Relaxed structures from a DFT study of P at the coincidence interface of Ir(111) with N-terminated TiN(111)

They can include metastable forms and reference structures, such as a clean host or a free molecule. Learned potentials proposed many of the starting structures, and made any amorphous part.

A slab (Ir92N52PTi39), relaxed in r2SCAN with the first 42 atoms held:
184
Lattice="10.8748 0 0 -5.4374 9.4178 0 0 0 32.82" pbc="T T F"
Ti 7.55 0.943 12.436
Ti 2.505 2.425 12.401
Ti 5.468 3.04 12.425
Ti 3.389 5.272 12.439
Ti 1.255 7.512 12.445
Ti 4.16 8.182 12.442
Ti -3.866 8.955 12.449
Ti 4.538 0.226 12.466
Ti -0.409 1.743 12.467
Ti 8.428 3.881 12.514
Ti 0.479 4.67 12.451
Ti 6.262 5.952 12.511
Ti -1.74 6.808 12.533
N 2.851 0.74 13.329
N 0.884 2.955 13.33
N 3.794 3.553 13.324
N 10.812 0.065 13.394
N 5.825 1.366 13.387
N 6.695 4.219 13.409
N -1.159 5.136 13.415
N 1.765 5.807 13.392
N 4.616 6.474 13.442
N -3.465 7.292 13.416
N -0.461 7.974 13.44
N 8.801 2.199 13.454
N 2.506 8.688 13.609
Ir -0.15 0.739 15.307
Ir 2.589 0.84 15.314
Ir 7.947 0.832 15.347
Ir 5.299 0.951 15.302
Ir -1.645 3.09 15.284
Ir 1.109 3.146 15.314
Ir 3.842 3.274 15.309
Ir 6.533 3.368 15.304
Ir -0.319 5.431 15.304
Ir 2.393 5.567 15.305
Ir 5.172 5.687 15.282
Ir -4.112 7.881 15.308
Ir -1.414 7.909 15.284
Ir 1.184 7.924 15.351
Ir 3.858 7.929 15.352
Ir -2.922 5.562 15.462
N 2.925 0.715 6.504
N 5.857 1.442 6.509
N 8.78 2.174 6.516
N 0.831 2.898 6.504
N 3.767 3.619 6.5
N 6.696 4.344 6.516
N -1.258 5.071 6.519
N 1.671 5.795 6.51
N 4.605 6.517 6.514
N -3.348 7.238 6.519
N -0.422 7.961 6.517
N 2.508 8.69 6.511
N 5.434 9.413 6.511
Ti 1.253 1.207 7.239
Ti 4.18 1.926 7.234
Ti 2.092 4.101 7.236
Ti 5.021 4.828 7.25
Ti 2.931 7 7.25
Ti 9.198 0.482 7.251
Ti 7.103 2.654 7.256
Ti -0.842 3.379 7.256
Ti -2.929 5.551 7.268
Ti 0 6.269 7.261
Ti 5.859 7.729 7.259
Ti -2.092 8.445 7.256
Ti 0.834 9.168 7.251
N 4.594 0.233 8.787
N 7.529 0.961 8.792
N -0.42 1.693 8.787
N 2.508 2.411 8.778
N 5.444 3.137 8.788
N 8.366 3.868 8.808
N 0.41 4.591 8.793
N 3.35 5.306 8.782
N 6.28 6.03 8.807
N -1.681 6.755 8.812
N 1.252 7.483 8.793
N 4.181 8.206 8.792
N -3.767 8.923 8.794
Ti 10.839 0.026 9.908
Ti 2.919 0.706 9.875
Ti 5.848 1.399 9.901
Ti 8.75 2.167 9.927
Ti 0.819 2.911 9.877
Ti 3.781 3.62 9.865
Ti 6.695 4.333 9.919
Ti -1.254 5.076 9.928
Ti 1.711 5.805 9.904
Ti 4.616 6.544 9.922
Ti -3.357 7.244 9.926
Ti -0.402 7.939 9.931
Ti 2.511 8.685 9.913
N 9.194 0.479 11.139
N 1.239 1.211 11.084
N 4.182 1.914 11.078
N 7.115 2.634 11.124
N -0.839 3.385 11.118
N 2.102 4.109 11.08
N 5.026 4.821 11.108
N 0.012 6.288 11.13
N 2.931 7.006 11.136
N 5.836 7.729 11.127
N -2.101 8.445 11.119
N 0.84 9.165 11.138
N -2.93 5.552 11.16
Ir 1.187 0.063 17.51
Ir 3.903 0.078 17.525
Ir 6.589 0.083 17.524
Ir 9.323 0.064 17.523
Ir -0.207 2.394 17.502
Ir 2.513 2.429 17.504
Ir 7.918 2.409 17.497
Ir 5.215 2.457 17.501
Ir -1.573 4.726 17.541
Ir 1.132 4.745 17.499
Ir 3.848 4.793 17.509
Ir 6.551 4.807 17.538
Ir -2.877 7.147 17.543
Ir -0.175 7.112 17.509
Ir 2.506 7.118 17.537
Ir 5.237 7.161 17.499
Ir 1.156 1.634 19.718
Ir 3.873 1.646 19.727
Ir 6.592 1.643 19.715
Ir 9.309 1.629 19.72
Ir -0.21 3.984 19.726
Ir 2.507 3.993 19.74
Ir 5.234 3.999 19.748
Ir 7.947 3.986 19.731
Ir -1.567 6.338 19.744
Ir 1.158 6.341 19.735
Ir 6.586 6.345 19.736
Ir 3.866 6.354 19.74
Ir -2.92 8.693 19.733
Ir -0.194 8.705 19.734
Ir 2.516 8.694 19.728
Ir 5.233 8.698 19.715
Ir -0.202 0.849 21.937
Ir 5.244 0.843 21.945
Ir -1.569 3.197 21.95
Ir -4.283 7.92 21.945
Ir 7.958 0.834 21.955
Ir 2.515 0.858 21.957
Ir 1.166 3.196 21.951
Ir 3.871 3.197 21.966
Ir 6.576 3.209 21.952
Ir -0.185 5.548 21.965
Ir -2.925 5.558 21.955
Ir 2.502 5.577 21.981
Ir 5.212 5.57 21.985
Ir -1.561 7.909 21.963
Ir 1.167 7.911 21.978
Ir 3.859 7.906 21.975
Ir 1.137 0.063 24.135
Ir 3.895 0.063 24.125
Ir 6.621 0.056 24.142
Ir 2.543 2.437 24.147
Ir -1.576 4.751 24.149
Ir 1.17 4.779 24.133
Ir -2.92 7.122 24.127
Ir -0.195 7.127 24.125
Ir 9.318 0.079 24.189
Ir -0.245 2.39 24.194
Ir 7.954 2.414 24.182
Ir 5.243 2.454 24.194
Ir 3.862 4.8 24.203
Ir 6.552 4.766 24.194
Ir 5.188 7.111 24.169
P 3.561 6.417 25.943
Ir 2.535 8.521 26.146
Ir 1.208 1.601 26.291
Ir 3.868 1.569 26.291
Ir 6.597 1.667 26.271
Ir 2.401 3.927 26.296
Ir -0.234 3.996 26.3
Ir 7.92 3.959 26.282
Ir -1.572 6.325 26.314
Ir 1.119 6.296 26.256
Ir 6.698 6.408 26.305
Ir -2.887 8.696 26.318
Ir -0.131 8.686 26.294
Ir 5.274 8.709 26.291

A slab (Ir92N52PTi39), relaxed in r2SCAN with the first 42 atoms held:
184
Lattice="10.8748 0 0 -5.4374 9.4178 0 0 0 32.82" pbc="T T F"
Ti 7.55 0.943 12.436
Ti 2.505 2.425 12.401
Ti 5.468 3.04 12.425
Ti 3.389 5.272 12.439
Ti 1.255 7.512 12.445
Ti 4.16 8.182 12.442
Ti -3.866 8.955 12.449
Ti 4.538 0.226 12.466
Ti -0.409 1.743 12.467
Ti 8.428 3.881 12.514
Ti 0.479 4.67 12.451
Ti 6.262 5.952 12.511
Ti -1.74 6.808 12.533
N 2.851 0.74 13.329
N 0.884 2.955 13.33
N 3.794 3.553 13.324
N 10.812 0.065 13.394
N 5.825 1.366 13.387
N 6.695 4.219 13.409
N -1.159 5.136 13.415
N 1.765 5.807 13.392
N 4.616 6.474 13.442
N -3.465 7.292 13.416
N -0.461 7.974 13.44
N 8.801 2.199 13.454
N 2.506 8.688 13.609
Ir -0.15 0.739 15.307
Ir 2.589 0.84 15.314
Ir 7.947 0.832 15.347
Ir 5.299 0.951 15.302
Ir -1.645 3.09 15.284
Ir 1.109 3.146 15.314
Ir 3.842 3.274 15.309
Ir 6.533 3.368 15.304
Ir -0.319 5.431 15.304
Ir 2.393 5.567 15.305
Ir 5.172 5.687 15.282
Ir -4.112 7.881 15.308
Ir -1.414 7.909 15.284
Ir 1.184 7.924 15.351
Ir 3.858 7.929 15.352
Ir -2.922 5.562 15.462
N 2.924 0.715 6.504
N 5.856 1.442 6.51
N 8.78 2.174 6.516
N 0.831 2.898 6.505
N 3.767 3.619 6.501
N 6.695 4.344 6.517
N -1.259 5.071 6.52
N 1.67 5.795 6.511
N 4.604 6.517 6.515
N -3.348 7.238 6.519
N -0.423 7.961 6.518
N 2.508 8.69 6.512
N 5.434 9.413 6.512
Ti 1.252 1.207 7.239
Ti 4.179 1.926 7.234
Ti 2.092 4.101 7.236
Ti 5.02 4.828 7.25
Ti 9.197 0.483 7.252
Ti 7.103 2.654 7.256
Ti -0.842 3.379 7.256
Ti -2.929 5.551 7.268
Ti 0 6.269 7.261
Ti 2.931 7 7.25
Ti 5.858 7.729 7.259
Ti -2.092 8.445 7.256
Ti 0.834 9.167 7.252
N 4.593 0.233 8.787
N 7.528 0.961 8.792
N -0.42 1.693 8.787
N 2.507 2.41 8.778
N 5.444 3.137 8.788
N 8.366 3.868 8.808
N 0.41 4.59 8.793
N 3.349 5.306 8.783
N 6.279 6.03 8.807
N -1.682 6.755 8.812
N 1.251 7.483 8.794
N 4.181 8.205 8.792
N -3.767 8.923 8.794
Ti 10.838 0.026 9.909
Ti 2.919 0.705 9.873
Ti 5.848 1.399 9.901
Ti 8.75 2.166 9.927
Ti 0.819 2.91 9.877
Ti 3.781 3.62 9.865
Ti 6.695 4.333 9.919
Ti -1.254 5.076 9.928
Ti 1.711 5.804 9.905
Ti 4.616 6.543 9.922
Ti -3.357 7.244 9.926
Ti -0.402 7.938 9.932
Ti 2.51 8.684 9.914
N 9.194 0.479 11.139
N 1.239 1.21 11.084
N 4.181 1.914 11.078
N 7.115 2.634 11.124
N -0.84 3.385 11.119
N 2.102 4.109 11.08
N 5.026 4.821 11.109
N 0.012 6.287 11.13
N 2.931 7.006 11.136
N 5.836 7.728 11.127
N -2.102 8.446 11.12
N 0.84 9.166 11.138
N -2.93 5.551 11.16
Ir 1.194 0.07 17.502
Ir 3.896 0.084 17.524
Ir 6.59 0.082 17.526
Ir 9.327 0.066 17.526
Ir -0.202 2.395 17.504
Ir 2.517 2.424 17.491
Ir 7.92 2.41 17.498
Ir 5.214 2.459 17.499
Ir -1.569 4.725 17.54
Ir 1.138 4.745 17.5
Ir 3.85 4.792 17.513
Ir 6.555 4.808 17.536
Ir -0.173 7.109 17.52
Ir 2.51 7.116 17.529
Ir 5.24 7.165 17.497
Ir -2.884 7.144 17.555
Ir 1.162 1.639 19.723
Ir 3.877 1.642 19.73
Ir 6.593 1.646 19.713
Ir 9.313 1.634 19.722
Ir -0.203 3.988 19.725
Ir 2.521 3.993 19.744
Ir 5.24 3.998 19.744
Ir 7.95 3.988 19.733
Ir -1.567 6.34 19.744
Ir 1.156 6.342 19.722
Ir 6.59 6.345 19.748
Ir 3.876 6.353 19.735
Ir -2.922 8.694 19.737
Ir -0.191 8.705 19.736
Ir 2.521 8.699 19.718
Ir 5.24 8.701 19.715
Ir 5.239 0.847 21.942
Ir -0.198 0.856 21.948
Ir 7.963 0.856 21.94
Ir 1.158 7.917 21.945
Ir 2.519 0.861 21.951
Ir -1.559 3.208 21.955
Ir 1.185 3.217 21.957
Ir 3.875 3.217 21.978
Ir 6.57 3.223 21.962
Ir -2.929 5.56 21.984
Ir -0.195 5.552 21.951
Ir 2.53 5.56 21.974
Ir 5.223 5.555 21.965
Ir -4.28 7.913 21.97
Ir -1.572 7.904 21.973
Ir 3.884 7.893 21.964
Ir 3.883 0.059 24.135
Ir 6.608 0.076 24.134
Ir 5.248 2.402 24.142
Ir 2.567 2.457 24.143
Ir 1.214 4.8 24.135
Ir -0.202 7.137 24.129
Ir 2.508 7.153 24.137
Ir 1.149 0.081 24.157
Ir 9.324 0.088 24.173
Ir -0.208 2.42 24.181
Ir 7.973 2.421 24.177
Ir 6.482 4.717 24.219
Ir -1.558 4.763 24.161
Ir -2.933 7.125 24.161
Ir 5.133 7.07 24.215
P 4.692 5.253 25.673
Ir 2.751 4.128 26.126
Ir 3.893 1.619 26.269
Ir 1.217 1.694 26.291
Ir 6.656 1.66 26.287
Ir 8.002 3.917 26.295
Ir -0.127 4.014 26.29
Ir -1.53 6.328 26.321
Ir 1.149 6.369 26.268
Ir 6.679 6.396 26.331
Ir -2.921 8.733 26.322
Ir -0.168 8.717 26.32
Ir 2.569 8.738 26.287
Ir 5.196 8.785 26.294
